Relaxed structures from a DFT study of interstitial O in a stack of amorphous SiO2 between TaN(001) electrodes with 4.0 more O per nm²

They can include metastable forms and reference structures, such as a clean host or a free molecule. Learned potentials proposed many of the starting structures, and made any amorphous part.

A periodic cell (N65O105Si47Ta65), relaxed in r2SCAN:
282
Lattice="11.2093 0 0 0 11.2093 0 0.1542 0.5646 28.8184" pbc="T T T"
N 0.013 0.719 0.041
Ta 10.762 2.906 0.029
N 1.669 3.223 0.022
Ta 3.767 3.713 0.001
Ta 9.901 7.265 0.044
N 0.882 7.578 0.033
N 8.577 2.362 0.084
N 5.99 4.166 0.096
N 10.273 5.048 0.14
N 3.352 5.93 0.095
N 7.683 6.809 0.115
Ta 7.153 8.924 0.089
Ta 9.1 0.233 0.236
Ta 2.228 1.028 0.173
N 8.18 4.704 1.612
Ta 5.136 8.542 1.969
Ta 4.143 1.674 2.091
N 1.101 5.289 2.08
Ta 2.591 10.249 2.051
Ta 11.019 0.597 2.234
N 6.384 2.049 2.167
N 10.755 2.847 2.226
Ta 1.841 3.25 2.21
N 4.019 3.855 2.177
Ta 3.234 5.888 2.25
N 5.492 6.346 2.153
N 9.881 7.273 2.185
N 2.991 8.071 2.181
N 7.387 8.815 2.235
Ta 9.507 9.497 2.156
Ta 6.806 10.922 2.188
N 8.829 0.467 2.305
N 1.967 1.103 2.33
Ta 8.506 2.67 2.318
Ta 6.21 4.255 2.301
Ta 10.162 5.01 2.315
Ta 7.729 6.654 2.334
Ta 0.91 7.476 2.26
N 0.501 9.697 2.274
N 4.692 10.724 2.265
N 4.331 1.454 4.242
N 4.944 8.491 4.216
Ta 3.772 3.615 4.34
Ta 1.299 5.57 4.282
Ta 9.821 7.039 4.275
N 2.554 10.22 4.347
N 6.91 11.104 4.328
Ta 9.145 0.186 4.445
N 0.048 0.9 4.372
Ta 10.545 2.96 4.392
N 1.539 3.395 4.401
N 5.9 4.267 4.415
Ta 8.145 4.601 4.414
N 3.517 5.816 4.445
Ta 5.645 6.475 4.393
Ta 7.16 8.851 4.443
N 9.355 9.2 4.378
Ta 6.354 2.085 4.517
N 8.468 2.321 4.464
N 0.666 7.705 4.465
Ta 2.856 7.949 4.545
Ta 0.3 9.862 4.516
Ta 4.753 10.576 4.533
Ta 2.194 1.264 4.552
N 10.363 5.046 4.655
N 7.764 6.748 4.687
Ta 11.202 0.561 6.54
Ta 4.299 1.678 6.505
Ta 5.859 3.981 6.538
Ta 5.27 8.576 6.478
Ta 6.738 10.952 6.505
N 8.941 0.358 6.556
Ta 8.694 2.563 6.636
Ta 1.719 3.241 6.585
N 3.743 3.845 6.643
N 7.997 4.587 6.627
Ta 3.249 6.022 6.618
Ta 0.973 7.522 6.631
Ta 9.416 9.415 6.581
Ta 2.324 10.19 6.565
N 2.151 1.123 6.749
N 6.537 1.906 6.696
N 10.836 2.736 6.678
N 1.178 5.378 6.69
N 5.532 6.317 6.664
N 9.916 7.144 6.692
N 3.124 8.198 6.657
N 7.392 8.854 6.705
N 4.524 10.686 6.684
N 0.281 9.569 6.799
Ta 10.256 4.897 6.893
Ta 7.737 6.699 6.915
N 4.215 1.621 8.646
Ta 9.005 0.197 8.737
N 5.994 4.16 8.708
N 5.13 8.516 8.651
N 2.484 10.193 8.728
N 6.851 10.972 8.671
N 11.111 0.671 8.762
N 8.568 2.421 8.783
N 1.731 3.286 8.841
Ta 8.197 4.611 8.794
N 3.382 5.857 8.751
Ta 9.752 7.139 8.793
N 0.766 7.52 8.822
Ta 2.847 8.049 8.784
N 9.415 9.267 8.788
Ta 4.776 10.688 8.814
Ta 1.969 1.039 8.926
Ta 6.394 1.924 8.942
Ta 10.746 2.986 8.973
Ta 3.9 3.714 8.991
Ta 5.631 6.396 8.959
Ta 7.266 8.725 8.961
Ta 0.378 9.737 9.027
N 10.3 5.109 9.212
Ta 1.202 5.336 9.207
N 7.717 6.643 9.239
O 8.764 11.331 10.595
O 6.161 1.88 10.733
O 3.138 8.263 10.663
O 4.494 10.789 10.695
O 2.35 1.048 10.769
O 4.22 3.654 10.809
O 5.205 6.665 10.821
O 7.055 8.972 10.829
O 10.851 2.554 10.931
O 0.195 9.636 10.911
O 1.52 5.45 11.079
Si 3.567 0.471 11.709
O 6.785 3.825 11.723
Si 4.209 7.627 11.696
O 9.505 7.981 11.688
Si 5.338 2.952 11.893
O 9.251 4.269 11.857
Si 9.958 2.848 12.237
Si 10.49 9.227 12.191
Si 8.485 11.427 12.168
Si 6.58 9.323 12.341
O 4.41 1.63 12.403
O 7.576 6.13 12.442
O 8.757 1.754 12.523
O 5.065 8.76 12.511
Si 2.05 5.714 12.623
O 6.997 10.887 12.583
Si 7.852 4.554 12.661
O 3.262 6.787 12.692
O 9.635 10.454 12.79
O 2.845 10.719 12.803
Si 8.506 7.349 12.871
O 5.144 3.768 13.32
O 2.633 4.418 13.36
O 7.524 8.512 13.385
O 0.125 8.64 13.435
O 0.801 6.149 13.532
O 10.511 3.008 13.777
O 9.511 6.827 14.005
O 8.182 4.135 14.219
Si 11.065 7.229 14.216
Si 3.978 4.292 14.252
Si 2.5 10.745 14.357
O 1.039 11.404 14.832
Si 9.392 3.275 14.956
O 4.57 5.608 15.041
O 2.135 9.353 15.209
O 3.697 11.455 15.202
O 3.65 3.213 15.41
O 8.716 1.928 15.587
O 6.13 2.219 15.796
O 11.173 7.302 15.819
Si 1.065 10.305 16.079
O 10.111 3.999 16.234
Si 7.44 1.614 16.522
Si 4.797 2.829 16.477
Si 4.895 5.697 16.639
O 10.882 9.695 16.624
O 7.173 11.23 16.724
O 8.68 7.942 16.752
Si 3.592 11.445 16.838
O 6.123 6.753 16.909
Si 10.297 8.165 16.886
O 5.291 4.207 17.195
O 2.048 11.008 17.214
O 3.452 6.002 17.337
O 4.104 1.685 17.392
O 4.653 10.376 17.415
Si 10.864 3.679 17.645
Si 7.308 7.636 17.627
O 1.089 4.486 17.661
O 10.976 2.033 17.809
Si 6.203 10.542 17.85
O 7.579 2.272 18.027
O 6.73 9.056 18.107
Si 2.353 5.321 18.318
O 10.702 7.701 18.355
O 10 4.185 18.94
O 1.978 1.909 18.995
O 7.751 6.871 18.977
Si 0.508 1.284 19.061
O 1.784 6.595 19.132
O 6.269 11.52 19.148
O 3.156 4.263 19.268
O 0.54 10.891 19.353
Si 7.193 1.619 19.467
Si 0.398 7.258 19.612
Si 2.773 2.871 19.992
O 8.562 1.106 20.175
O 11.053 1.801 20.438
O 4.003 1.92 20.407
Si 9.891 4.848 20.424
O 10.832 6.142 20.447
O 6.399 2.623 20.505
O 0.651 8.546 20.523
Si 7.905 6.792 20.575
O 8.367 5.264 20.819
Si 0.495 10.116 20.798
O 7.72 10.085 21.089
O 1.821 3.274 21.259
O 8.981 7.825 21.31
O 6.659 7.54 21.398
Si 8.828 11.245 21.358
Si 5.188 2.054 21.479
O 10.283 10.543 21.464
Si 0.317 2.779 21.605
O 10.422 3.939 21.644
O 1.736 10.409 21.829
Si 7.727 8.706 21.917
O 5.978 0.858 22.25
O 8.535 0.741 22.803
O 4.3 2.633 22.758
O 0.3 1.956 22.976
Si 7.084 1.049 23.435
O 7.713 9.209 23.448
Si 2.293 10.25 23.351
O 3.521 11.328 23.53
O 2.833 8.793 23.864
Si 3.732 1.684 23.985
O 7.093 2.536 24.097
O 1.004 10.498 24.29
Si 0.754 2.231 24.486
O 6.626 11.271 24.614
O 2.317 1.948 24.693
O 0.757 3.821 24.738
O 8.579 7.528 24.912
Si 8.397 9.124 24.919
O 5.738 4.59 25.032
O 3.95 6.62 24.972
O 5.124 9.047 25
O 9.691 10.086 25.034
Si 3.726 8.231 25.108
O 4.765 2.041 25.173
O 10.454 5.753 25.168
Si 6.061 3.014 25.267
O 11.029 1.26 25.412
Si 11.102 10.826 25.392
Si 5.966 10.247 25.66
Si 0.251 4.755 25.924
Si 4.809 5.596 25.915
Si 9.346 6.601 25.945
O 7.379 9.519 26.206
O 3.099 8.509 26.611
O 8.394 5.535 26.703
O 6.667 2.76 26.763
O 1.249 5.685 26.825
O 5.125 11.027 26.764
O 3.977 4.59 26.886
O 5.675 6.599 26.871
O 0.365 10.352 26.853
O 10.771 3.695 26.958
O 10.033 7.643 26.97
Ta 8.219 4.906 28.486
Ta 3.168 8.66 28.519
N 5.272 8.952 28.512
N 2.678 10.702 28.615
N 4.451 2.071 28.676
Ta 6.49 2.562 28.663
Ta 1.377 5.992 28.722
Ta 4.881 11.052 28.712
Ta 5.779 6.949 28.753
N 9.491 9.909 28.775
Ta 0.481 10.291 28.769
N 7.022 11.704 28.814

A periodic cell (N65O105Si47Ta65), relaxed in r2SCAN:
282
Lattice="11.2093 0 0 0 11.2093 0 0.1542 0.5646 28.8184" pbc="T T T"
N 0.001 0.715 0.05
Ta 10.722 2.89 0.017
N 1.674 3.251 0.05
Ta 9.877 7.304 0.028
N 0.87 7.585 0.028
N 8.564 2.358 0.058
N 6.001 4.178 0.082
N 10.261 5.054 0.131
N 3.338 5.937 0.084
N 7.674 6.821 0.097
Ta 7.154 8.93 0.072
Ta 9.095 0.231 0.221
Ta 2.225 1.074 0.177
N 8.163 4.73 1.61
Ta 5.133 8.545 1.967
Ta 4.148 1.674 2.097
N 3.994 3.872 2.109
N 1.096 5.28 2.08
N 5.485 6.349 2.145
Ta 9.519 9.482 2.128
Ta 2.566 10.261 2.055
Ta 11.011 0.6 2.247
N 6.376 2.042 2.165
N 10.759 2.836 2.193
Ta 1.837 3.23 2.222
Ta 3.213 5.918 2.238
N 9.88 7.258 2.18
N 2.987 8.09 2.172
N 7.383 8.827 2.22
N 4.652 10.726 2.239
Ta 6.76 10.92 2.196
N 8.804 0.455 2.271
N 1.954 1.102 2.334
Ta 8.491 2.672 2.279
Ta 6.194 4.256 2.288
Ta 10.159 5.003 2.304
Ta 7.716 6.673 2.324
Ta 0.921 7.482 2.252
N 0.499 9.702 2.282
N 4.401 1.526 4.249
N 4.928 8.485 4.206
Ta 10.595 2.966 4.314
Ta 3.755 3.638 4.29
Ta 1.278 5.587 4.258
Ta 9.785 7.039 4.281
N 2.521 10.218 4.325
N 6.899 11.155 4.321
Ta 9.135 0.192 4.413
N 0.04 0.9 4.39
N 1.548 3.411 4.429
Ta 8.13 4.621 4.393
N 3.497 5.837 4.431
Ta 5.629 6.474 4.366
N 0.643 7.72 4.44
Ta 7.142 8.898 4.434
N 9.338 9.21 4.365
Ta 6.452 2.163 4.475
N 8.575 2.357 4.455
N 5.869 4.286 4.455
Ta 0.277 9.879 4.528
Ta 4.731 10.587 4.481
Ta 2.195 1.256 4.551
Ta 2.842 7.962 4.561
N 10.339 5.032 4.665
N 7.725 6.772 4.657
Ta 4.046 1.623 6.442
N 8.85 0.4 6.516
Ta 11.07 0.571 6.546
Ta 5.249 8.579 6.451
Ta 2.378 10.22 6.545
Ta 6.722 10.906 6.484
N 6.281 1.827 6.584
Ta 8.406 2.531 6.641
Ta 1.764 3.222 6.591
N 3.847 3.809 6.618
Ta 6.021 4.061 6.62
N 8.165 4.662 6.603
Ta 3.248 5.991 6.642
N 5.534 6.334 6.638
Ta 0.957 7.535 6.604
Ta 9.436 9.463 6.59
N 10.706 2.81 6.699
N 1.202 5.378 6.702
N 9.91 7.179 6.68
N 3.098 8.175 6.684
N 7.402 8.827 6.681
N 4.529 10.681 6.658
N 1.94 1.099 6.756
N 0.336 9.608 6.791
Ta 10.338 4.965 6.936
Ta 7.714 6.721 6.903
N 4.082 1.52 8.534
N 5.097 8.563 8.644
N 6.766 11.07 8.648
Ta 8.987 0.175 8.709
Ta 6.433 2.087 8.68
N 3.392 5.872 8.728
N 2.461 10.222 8.742
N 11.079 0.696 8.764
N 8.555 2.45 8.824
N 1.774 3.292 8.815
N 6.009 4.382 8.773
Ta 8.223 4.66 8.796
Ta 9.794 7.146 8.804
N 0.794 7.545 8.802
Ta 2.841 8.064 8.804
N 9.401 9.27 8.783
Ta 4.726 10.659 8.824
Ta 7.236 8.816 8.935
Ta 1.978 1.102 8.956
Ta 10.688 2.983 8.996
Ta 5.616 6.474 8.958
Ta 0.347 9.784 8.997
Ta 1.188 5.322 9.131
Ta 4.091 3.569 9.195
N 7.734 6.729 9.207
N 10.273 5.105 9.267
O 5.469 2.341 10.345
O 8.688 11.366 10.578
O 3.131 8.305 10.67
O 4.549 10.897 10.709
O 2.406 1.147 10.791
O 5.219 6.734 10.824
O 7.011 9.024 10.798
O 10.882 2.526 10.94
O 0.161 9.582 10.878
O 4.04 4.034 11.007
O 1.488 5.427 11.032
O 9.478 7.851 11.611
Si 3.63 0.581 11.736
Si 4.182 7.637 11.709
Si 5.2 3.143 11.918
O 6.845 3.447 11.88
O 9.236 4.163 11.885
Si 10.451 9.116 12.131
Si 8.483 11.371 12.161
Si 10.01 2.782 12.275
Si 6.552 9.306 12.329
O 7.532 5.961 12.406
O 4.439 1.754 12.476
O 5.027 8.781 12.522
O 8.875 1.643 12.61
Si 2.009 5.68 12.57
O 6.987 10.861 12.61
Si 7.844 4.395 12.714
O 3.22 6.768 12.66
O 9.575 10.318 12.729
Si 8.455 7.215 12.793
O 2.895 10.806 12.797
O 5.13 4.075 13.291
O 7.483 8.394 13.292
O 2.57 4.437 13.422
O 0.085 8.572 13.389
O 0.735 6.103 13.458
O 10.57 2.997 13.808
O 9.454 6.761 13.96
Si 11.01 7.166 14.169
O 8.222 4.081 14.279
Si 3.94 4.42 14.282
Si 2.529 10.778 14.347
O 1.062 11.418 14.832
Si 9.458 3.25 14.996
O 4.468 5.723 15.126
O 2.166 9.367 15.165
O 3.726 11.475 15.201
O 3.72 3.238 15.363
O 8.788 1.912 15.653
O 6.188 2.239 15.797
O 11.142 7.263 15.768
Si 1.1 10.297 16.063
O 10.176 4.007 16.255
Si 4.842 2.853 16.45
Si 7.479 1.624 16.55
O 10.932 9.661 16.614
Si 4.895 5.742 16.698
O 8.706 7.952 16.784
O 7.201 11.243 16.753
Si 3.619 11.465 16.835
Si 10.332 8.137 16.873
O 6.142 6.779 16.951
O 5.314 4.233 17.178
O 2.079 11.001 17.203
O 4.13 1.715 17.367
O 4.678 10.398 17.421
O 3.492 6.037 17.47
Si 10.902 3.688 17.678
O 1.132 4.487 17.727
Si 7.336 7.654 17.662
O 11.004 2.04 17.826
Si 6.223 10.557 17.872
O 7.585 2.29 18.055
O 6.756 9.074 18.14
O 10.786 7.644 18.319
Si 2.393 5.309 18.411
O 2.003 1.88 19.01
O 10.014 4.186 18.959
O 7.786 6.889 19.01
Si 0.525 1.276 19.071
O 6.276 11.534 19.171
O 3.212 4.223 19.313
O 1.813 6.548 19.265
O 0.539 10.883 19.349
Si 7.197 1.632 19.491
Si 0.409 7.241 19.638
Si 2.797 2.832 20.018
O 8.565 1.118 20.199
O 11.067 1.794 20.447
O 4.011 1.862 20.441
Si 9.886 4.845 20.443
O 6.397 2.628 20.532
O 10.794 6.16 20.471
O 0.634 8.548 20.527
Si 7.913 6.792 20.61
O 8.361 5.257 20.843
Si 0.492 10.118 20.799
O 7.725 10.088 21.105
O 1.836 3.256 21.271
O 6.653 7.546 21.412
O 8.976 7.823 21.367
Si 8.832 11.249 21.374
Si 5.195 2.043 21.504
O 10.286 10.549 21.472
Si 0.328 2.773 21.615
O 10.435 3.935 21.655
O 1.737 10.416 21.824
Si 7.716 8.713 21.941
O 5.987 0.855 22.282
O 8.548 0.743 22.822
O 4.304 2.643 22.77
O 0.315 1.952 22.987
Si 2.285 10.265 23.349
Si 7.101 1.058 23.456
O 7.686 9.227 23.469
O 3.511 11.344 23.533
O 2.83 8.809 23.859
Si 3.731 1.696 23.998
O 7.107 2.553 24.101
O 0.992 10.508 24.285
Si 0.76 2.239 24.498
O 2.323 1.957 24.723
O 0.768 3.833 24.734
O 6.653 11.295 24.651
O 8.584 7.539 24.904
Si 8.39 9.135 24.93
O 5.745 4.605 25.023
O 3.958 6.641 24.956
O 5.123 9.073 24.99
O 9.68 10.101 25.043
Si 3.727 8.253 25.099
O 4.773 2.053 25.177
O 10.46 5.758 25.164
Si 6.069 3.028 25.266
O 11.029 1.271 25.42
Si 11.098 10.834 25.397
Si 5.967 10.261 25.669
Si 0.265 4.768 25.922
Si 4.821 5.622 25.894
Si 9.352 6.61 25.934
O 7.37 9.515 26.224
O 3.103 8.525 26.604
O 8.397 5.547 26.694
O 6.668 2.777 26.763
O 1.252 5.695 26.831
O 5.115 11.04 26.765
O 10.792 3.695 26.95
O 3.979 4.61 26.863
O 5.675 6.616 26.862
O 0.368 10.357 26.851
O 10.037 7.653 26.958
Ta 8.257 4.925 28.481
Ta 3.174 8.677 28.511
N 5.276 8.965 28.504
N 2.667 10.715 28.647
N 4.447 2.086 28.668
Ta 6.489 2.583 28.665
Ta 1.367 6.014 28.735
N 9.453 9.93 28.726
Ta 4.885 11.057 28.714
Ta 3.943 4.265 28.769
Ta 5.768 6.957 28.752
Ta 0.443 10.274 28.774
N 7.018 11.712 28.814

A periodic cell (N65O105Si47Ta65), relaxed in r2SCAN:
282
Lattice="11.2093 0 0 0 11.2093 0 0.1542 0.5646 28.8184" pbc="T T T"
N 0 0.705 0.039
Ta 10.723 2.886 0.044
Ta 3.757 3.706 0.009
N 0.86 7.572 0.046
N 6.849 11.133 0.028
N 8.553 2.352 0.097
N 1.657 3.219 0.051
N 5.982 4.158 0.116
N 10.25 5.041 0.148
N 3.332 5.922 0.104
N 7.664 6.804 0.136
Ta 9.875 7.266 0.051
Ta 7.131 8.921 0.117
Ta 2.208 1.013 0.189
Ta 9.076 0.223 0.255
N 8.165 4.695 1.644
Ta 5.103 8.539 1.981
Ta 4.117 1.67 2.138
N 1.084 5.283 2.081
Ta 2.575 10.243 2.058
Ta 10.986 0.593 2.231
N 6.354 2.044 2.217
N 10.751 2.849 2.201
Ta 1.823 3.243 2.225
N 4.002 3.852 2.162
N 5.468 6.344 2.175
N 9.857 7.271 2.2
N 2.961 8.064 2.187
Ta 9.477 9.494 2.172
Ta 6.787 10.926 2.217
N 8.804 0.463 2.347
N 1.933 1.093 2.339
Ta 8.491 2.652 2.344
Ta 6.194 4.248 2.327
Ta 10.148 5.016 2.321
Ta 3.208 5.885 2.26
Ta 0.884 7.47 2.275
N 7.353 8.81 2.254
N 0.475 9.692 2.263
N 4.671 10.725 2.288
Ta 7.705 6.649 2.358
N 4.913 8.484 4.226
N 4.283 1.459 4.302
Ta 10.502 2.976 4.314
Ta 3.723 3.619 4.325
Ta 1.247 5.564 4.29
Ta 9.763 7.038 4.297
N 2.518 10.22 4.347
N 11.191 0.908 4.373
N 1.495 3.394 4.429
N 3.466 5.823 4.444
Ta 5.6 6.465 4.413
N 9.312 9.187 4.377
N 6.871 11.13 4.361
Ta 9.098 0.171 4.511
N 8.46 2.343 4.54
N 5.848 4.27 4.45
Ta 8.098 4.612 4.466
N 0.622 7.703 4.47
Ta 7.12 8.871 4.461
Ta 0.249 9.857 4.502
Ta 4.726 10.569 4.548
Ta 2.129 1.258 4.556
Ta 6.334 2.1 4.559
Ta 2.818 7.958 4.561
N 10.316 5.046 4.687
N 7.705 6.764 4.714
Ta 11.184 0.576 6.546
Ta 4.304 1.718 6.543
Ta 5.22 8.576 6.494
Ta 6.718 10.96 6.539
N 8.925 0.371 6.614
N 10.756 2.743 6.648
Ta 1.615 3.261 6.641
N 3.661 3.866 6.574
Ta 5.813 4.005 6.591
Ta 3.204 6.041 6.623
Ta 0.926 7.526 6.633
Ta 9.344 9.403 6.578
Ta 2.267 10.238 6.565
N 2.146 1.169 6.731
N 6.531 1.914 6.74
Ta 8.653 2.621 6.73
N 7.953 4.603 6.708
N 1.131 5.394 6.698
N 5.48 6.324 6.69
N 9.86 7.144 6.715
N 3.06 8.231 6.672
N 7.328 8.846 6.723
N 4.494 10.703 6.684
N 0.22 9.574 6.783
Ta 10.207 4.907 6.917
Ta 7.689 6.691 6.966
N 4.155 1.597 8.683
N 5.084 8.533 8.667
N 2.43 10.204 8.711
N 6.803 11.004 8.715
Ta 8.964 0.2 8.775
N 11.048 0.671 8.753
N 8.508 2.4 8.833
Ta 3.795 3.696 8.842
N 5.902 4.196 8.77
N 3.333 5.899 8.762
Ta 9.695 7.111 8.824
N 0.715 7.523 8.83
Ta 2.804 8.055 8.791
N 9.364 9.269 8.786
Ta 4.732 10.712 8.807
Ta 1.89 1.041 8.885
Ta 6.321 1.978 8.922
N 1.667 3.305 8.867
Ta 10.724 3.007 8.967
Ta 5.562 6.418 8.999
Ta 7.221 8.731 8.976
Ta 0.323 9.731 9.006
Ta 8.004 4.595 9.091
N 10.239 5.101 9.242
Ta 1.164 5.368 9.248
N 7.652 6.673 9.3
O 8.769 11.319 10.626
O 3.949 3.595 10.736
O 3.121 8.327 10.659
O 4.434 10.797 10.701
O 2.189 0.944 10.756
O 6.105 2.093 10.818
O 10.943 2.494 10.91
O 5.158 6.706 10.871
O 7.046 9.014 10.852
O 0.185 9.665 10.897
O 7.674 4.205 10.988
O 1.512 5.543 11.112
Si 3.375 0.338 11.68
Si 4.938 2.773 11.735
Si 4.195 7.731 11.715
O 9.505 8.054 11.734
O 9.853 4.427 12.117
Si 8.549 0.29 12.2
Si 10.526 9.275 12.209
Si 10.203 2.831 12.288
O 4.12 1.556 12.428
Si 6.604 9.391 12.36
O 8.86 1.848 12.451
Si 8.276 4.63 12.46
O 7.704 6.136 12.512
O 5.074 8.855 12.523
Si 2.1 5.799 12.638
O 7.058 10.951 12.618
O 3.224 6.961 12.746
O 2.727 10.55 12.779
O 9.702 10.522 12.831
O 5.385 3.801 12.913
Si 8.542 7.419 12.935
O 2.867 4.509 13.212
O 7.512 8.549 13.419
O 0.201 8.644 13.409
O 0.887 6.131 13.647
O 10.687 2.784 13.858
O 8.298 4.001 14.019
Si 4.27 4.33 13.997
O 9.568 6.913 14.056
Si 11.137 7.262 14.249
Si 2.456 10.646 14.347
O 4.855 5.593 14.849
O 1.024 11.358 14.816
Si 9.467 3.178 14.892
O 3.949 3.179 15.074
O 3.687 11.382 15.122
O 2.101 9.31 15.279
O 8.799 1.847 15.562
O 6.254 2.146 15.762
O 11.207 7.37 15.856
Si 1.054 10.323 16.111
O 10.103 3.972 16.18
Si 4.906 2.821 16.316
Si 7.544 1.56 16.526
Si 4.982 5.69 16.486
O 8.667 8.009 16.729
O 10.868 9.748 16.679
O 6.15 6.779 16.838
O 7.261 11.185 16.758
Si 3.603 11.482 16.757
Si 10.282 8.213 16.896
O 5.355 4.202 17.053
O 3.484 5.952 17.087
O 4.073 1.765 17.213
O 2.066 11.068 17.189
O 4.682 10.464 17.389
O 1.13 4.485 17.507
Si 10.907 3.675 17.568
Si 7.305 7.663 17.598
O 11.043 2.033 17.766
Si 6.226 10.56 17.861
O 7.665 2.259 18.012
Si 2.38 5.357 18.131
O 6.683 9.049 18.127
O 10.629 7.728 18.375
O 10.096 4.204 18.887
O 1.807 6.676 18.877
O 7.746 6.859 18.922
Si 0.586 1.308 19.029
O 2.049 1.952 18.959
O 6.299 11.557 19.145
O 3.162 4.355 19.159
O 0.626 10.92 19.343
Si 7.263 1.632 19.464
Si 0.457 7.282 19.527
Si 2.826 2.967 19.92
O 8.628 1.097 20.161
O 4.099 2.074 20.327
O 11.124 1.835 20.398
Si 9.996 4.868 20.371
O 10.99 6.127 20.399
O 0.743 8.557 20.45
O 6.497 2.649 20.506
Si 7.963 6.795 20.514
O 8.47 5.284 20.746
Si 0.559 10.119 20.772
O 7.77 10.081 21.062
O 1.883 3.34 21.201
O 9.044 7.833 21.232
Si 8.88 11.236 21.346
Si 5.244 2.095 21.448
O 6.726 7.521 21.367
O 10.341 10.541 21.437
Si 0.391 2.813 21.564
O 10.486 3.961 21.609
O 1.782 10.392 21.828
Si 7.79 8.694 21.877
O 6.015 0.875 22.205
O 4.322 2.61 22.734
O 8.562 0.722 22.793
O 0.373 1.982 22.93
Si 7.103 1.034 23.413
O 7.771 9.183 23.41
Si 2.329 10.23 23.353
O 3.56 11.304 23.53
O 2.861 8.771 23.865
Si 3.762 1.666 23.967
O 7.118 2.509 24.111
O 1.041 10.481 24.291
Si 0.785 2.231 24.458
O 6.603 11.238 24.56
O 2.345 1.938 24.667
O 0.776 3.814 24.748
O 8.579 7.508 24.913
Si 8.421 9.107 24.897
O 5.755 4.57 25.049
O 3.961 6.598 24.982
O 5.139 9.02 25.021
O 9.721 10.063 25.001
Si 3.738 8.21 25.121
O 4.783 2.027 25.162
O 10.44 5.726 25.184
Si 6.08 2.992 25.278
O 11.045 1.252 25.359
Si 11.12 10.818 25.371
Si 5.98 10.237 25.652
Si 0.245 4.733 25.936
Si 4.82 5.577 25.927
Si 9.336 6.583 25.956
O 7.407 9.525 26.173
O 3.096 8.493 26.617
O 8.38 5.526 26.723
O 6.66 2.737 26.784
O 1.237 5.67 26.837
O 0.35 10.358 26.848
O 5.158 11.017 26.771
O 3.981 4.574 26.897
O 5.673 6.584 26.89
O 10.769 3.671 26.966
O 10.018 7.633 26.979
Ta 8.217 4.906 28.511
Ta 3.161 8.658 28.529
N 5.262 8.941 28.521
N 2.66 10.694 28.613
N 4.439 2.072 28.716
Ta 6.484 2.565 28.688
Ta 1.357 5.989 28.728
Ta 4.871 11.048 28.723
Ta 5.761 6.936 28.773
N 9.474 9.9 28.788
Ta 0.462 10.285 28.763
